Relaxed structures: C2/m As2Te3(100) on R-3m NaYS2(0001)

2 cells of As2Te3(100) on 6 of NaYS2(0001), with [010] along [11-20]; the film is strained by +2.6% and −1.6% in the plane and +0.0% along its normal. The learned potential PET-MAD placed the film on the substrate, for up to three pairs of terminations. DFT then relaxed up to 6 Å on each side of the interface, with the rest of the substrate held and the rest of the film rigid, and the same atoms of each slab alone.

The interface (32 As, 18 Na, 36 S, 48 Te and 18 Y atoms), relaxed in r2SCAN+rVV10:
152
Lattice="-1.9793 3.4283 0 -17.8142 -10.285 0 0 0 64" pbc="T T F"
Na -15.864 -6.874 7.436
Na -9.926 -3.445 7.436
Na -3.988 -0.017 7.436
S -17.806 -7.993 8.846
S -13.871 -8.008 8.785
S -11.868 -4.564 8.846
S -7.933 -4.58 8.785
S -1.995 -1.152 8.785
S -5.93 -1.136 8.846
Y -13.838 -5.706 10.297
Y -7.899 -2.277 10.297
Y -1.961 1.151 10.297
Y -15.857 -9.155 10.364
Y -9.919 -5.727 10.364
Y -3.981 -2.298 10.364
S -11.899 -6.869 11.841
S -15.814 -6.843 11.839
S -9.876 -3.414 11.839
S -5.961 -3.441 11.841
S -3.938 0.014 11.839
S -0.023 -0.012 11.841
Na -17.814 -8 13.616
Na -13.855 -8 13.616
Na -11.876 -4.571 13.616
Na -7.917 -4.571 13.616
Na -5.938 -1.143 13.616
Na -1.979 -1.143 13.616
S -15.835 -9.142 15.379
S -13.855 -5.714 15.379
S -9.897 -5.714 15.379
S -7.917 -2.286 15.379
S -3.959 -2.286 15.379
S -1.979 1.143 15.379
Y -15.835 -6.857 16.894
Y -11.876 -6.857 16.894
Y -9.897 -3.428 16.894
Y -5.938 -3.428 16.894
Y -3.959 0 16.894
Y 0 0 16.894
S -17.814 -8 18.409
S -13.855 -8 18.409
S -11.876 -4.571 18.409
S -7.917 -4.571 18.409
S -5.938 -1.143 18.409
S -1.979 -1.143 18.409
Na -15.835 -9.142 20.172
Na -13.855 -5.714 20.172
Na -9.897 -5.714 20.172
Na -7.917 -2.286 20.172
Na -3.959 -2.286 20.172
Na -1.979 1.143 20.172
S -15.855 -6.867 21.877
S -11.841 -6.836 21.918
S -0.029 -0.016 21.884
S -9.879 -3.417 21.996
S -5.923 -3.419 22.05
S -4.012 -0.03 21.984
Y -17.851 -8.019 23.396
Y -13.846 -7.993 23.381
Y -11.916 -4.593 23.485
Y -7.917 -4.569 23.509
Y -1.957 -1.129 23.456
Y -5.94 -1.143 23.571
S -15.865 -9.158 24.866
S -13.888 -5.732 24.894
S -1.968 1.15 24.927
S -9.913 -5.722 25
S -7.934 -2.294 25.1
S -3.922 -2.264 25.095
Na -15.893 -6.887 26.226
Na -10.005 -3.49 26.466
Na -3.817 0.082 26.509
Te -6.075 -3.497 27.826
Te -14.409 -8.311 28.568
As -5.771 -1.036 28.911
Te -9.655 -3.276 29.573
Te -18.293 -8.265 29.706
As -14.141 -5.872 29.756
As -7.132 -4.106 30.507
As -15.918 -9.18 30.917
Te -2.297 -1.314 30.988
Te -11.302 -6.515 31.054
Te -6.463 -1.434 31.397
Te -15.265 -6.518 32.037
As -10.631 -3.842 32.11
As -1.694 1.318 32.069
Te -8.145 -4.69 33.076
Te -17.138 -9.881 33.291
As -3.345 -1.923 33.308
As -12.339 -7.117 33.405
Te -12.064 -4.673 34.574
Te -3.157 0.469 34.574
Te -15.954 -6.867 35.549
Te -7.047 -1.725 35.549
As -13.734 -7.897 36.764
As -4.827 -2.755 36.764
Te -8.987 -5.161 36.946
Te -0.08 -0.019 36.946
As -17.416 -7.75 38.058
As -8.509 -2.607 38.058
Te -12.747 -5.058 38.314
Te -3.84 0.084 38.314
Te -14.788 -8.505 39.107
Te -5.881 -3.362 39.107
As -10.13 -5.812 39.365
As -1.223 -0.669 39.365
Te -18.558 -8.399 40.477
Te -9.65 -3.257 40.477
As -13.816 -5.656 40.648
As -4.909 -0.513 40.648
Te -11.601 -6.691 41.873
Te -2.694 -1.549 41.873
Te -15.49 -8.885 42.849
Te -6.583 -3.743 42.849
As -15.25 -6.487 44.064
As -6.343 -1.344 44.064
Te -10.503 -3.751 44.245
Te -1.596 1.392 44.245
As -16.953 -9.768 45.358
As -8.046 -4.625 45.358
Te -12.283 -7.076 45.614
Te -3.376 -1.933 45.614
Te -16.304 -7.094 46.406
Te -7.397 -1.952 46.406
As -11.646 -4.401 46.665
As -2.739 0.741 46.665
Te -9.187 -5.275 47.776
Te -0.28 -0.132 47.776
As -13.352 -7.673 47.947
As -4.445 -2.531 47.947
Te -13.117 -5.281 49.173
Te -4.209 -0.138 49.173
Te -17.006 -7.475 50.148
Te -8.099 -2.332 50.148
As -14.786 -8.505 51.364
As -5.879 -3.362 51.364
Te -10.026 -5.747 51.542
Te -1.119 -0.604 51.542
As -18.457 -8.323 52.672
As -9.55 -3.18 52.672
Te -13.755 -5.619 52.962
Te -4.848 -0.476 52.962
Te -15.839 -9.101 53.697
Te -6.931 -3.958 53.697
As -11.104 -6.368 53.97
As -2.197 -1.226 53.97
Te -10.63 -3.812 55.111
Te -1.723 1.33 55.111
As -14.719 -6.181 55.337
As -5.812 -1.039 55.337
Te -12.527 -7.201 56.544
Te -3.62 -2.058 56.544

The strained slab of C2/m As2Te3(100) alone (32 As and 48 Te atoms), relaxed in r2SCAN+rVV10:
80
Lattice="-1.9793 3.4283 0 -17.8142 -10.285 0 0 0 43.2" pbc="T T F"
Te -14.628 -8.435 7.478
Te -5.721 -3.293 7.478
As -14.398 -6.017 8.66
As -5.491 -0.874 8.66
Te -18.455 -8.356 8.883
Te -9.547 -3.213 8.883
As -16.029 -9.242 10.014
As -7.121 -4.099 10.014
Te -11.295 -6.508 10.247
Te -2.387 -1.366 10.246
Te -15.361 -6.572 11.029
Te -6.453 -1.429 11.029
As -10.677 -3.867 11.296
As -1.77 1.275 11.296
Te -17.141 -9.883 12.421
Te -8.234 -4.74 12.421
As -12.341 -7.116 12.577
As -3.433 -1.973 12.577
Te -12.117 -4.702 13.81
Te -3.21 0.441 13.81
Te -16.006 -6.896 14.785
Te -7.099 -1.754 14.785
As -13.787 -7.926 16
As -4.88 -2.784 16
Te -9.04 -5.19 16.182
Te -0.132 -0.047 16.182
As -17.469 -7.779 17.294
As -8.562 -2.636 17.294
Te -12.799 -5.087 17.55
Te -3.892 0.056 17.55
Te -14.841 -8.534 18.343
Te -5.934 -3.391 18.343
As -10.183 -5.841 18.602
As -1.276 -0.698 18.602
Te -18.61 -8.428 19.713
Te -9.703 -3.286 19.713
As -13.868 -5.684 19.884
As -4.961 -0.542 19.884
Te -11.653 -6.72 21.11
Te -2.746 -1.577 21.11
Te -15.543 -8.914 22.085
Te -6.636 -3.771 22.085
As -15.302 -6.516 23.3
As -6.395 -1.373 23.3
Te -10.555 -3.779 23.481
Te -1.648 1.363 23.481
As -17.005 -9.797 24.594
As -8.098 -4.654 24.594
Te -12.336 -7.105 24.85
Te -3.429 -1.962 24.85
Te -16.356 -7.123 25.642
Te -7.449 -1.981 25.642
As -11.698 -4.43 25.901
As -2.791 0.712 25.901
Te -9.239 -5.303 27.012
Te -0.332 -0.161 27.012
As -13.405 -7.702 27.183
As -4.498 -2.56 27.183
Te -13.169 -5.309 28.409
Te -4.262 -0.167 28.409
Te -17.058 -7.503 29.384
Te -8.151 -2.361 29.384
As -14.839 -8.533 30.6
As -5.932 -3.391 30.6
Te -10.079 -5.775 30.779
Te -1.172 -0.633 30.779
As -18.51 -8.351 31.908
As -9.603 -3.209 31.908
Te -13.808 -5.648 32.198
Te -4.901 -0.505 32.198
Te -15.891 -9.13 32.933
Te -6.984 -3.987 32.933
As -11.156 -6.397 33.206
As -2.249 -1.254 33.206
Te -10.682 -3.841 34.347
Te -1.775 1.301 34.347
As -14.772 -6.21 34.573
As -5.865 -1.068 34.573
Te -12.58 -7.23 35.78
Te -3.673 -2.087 35.78
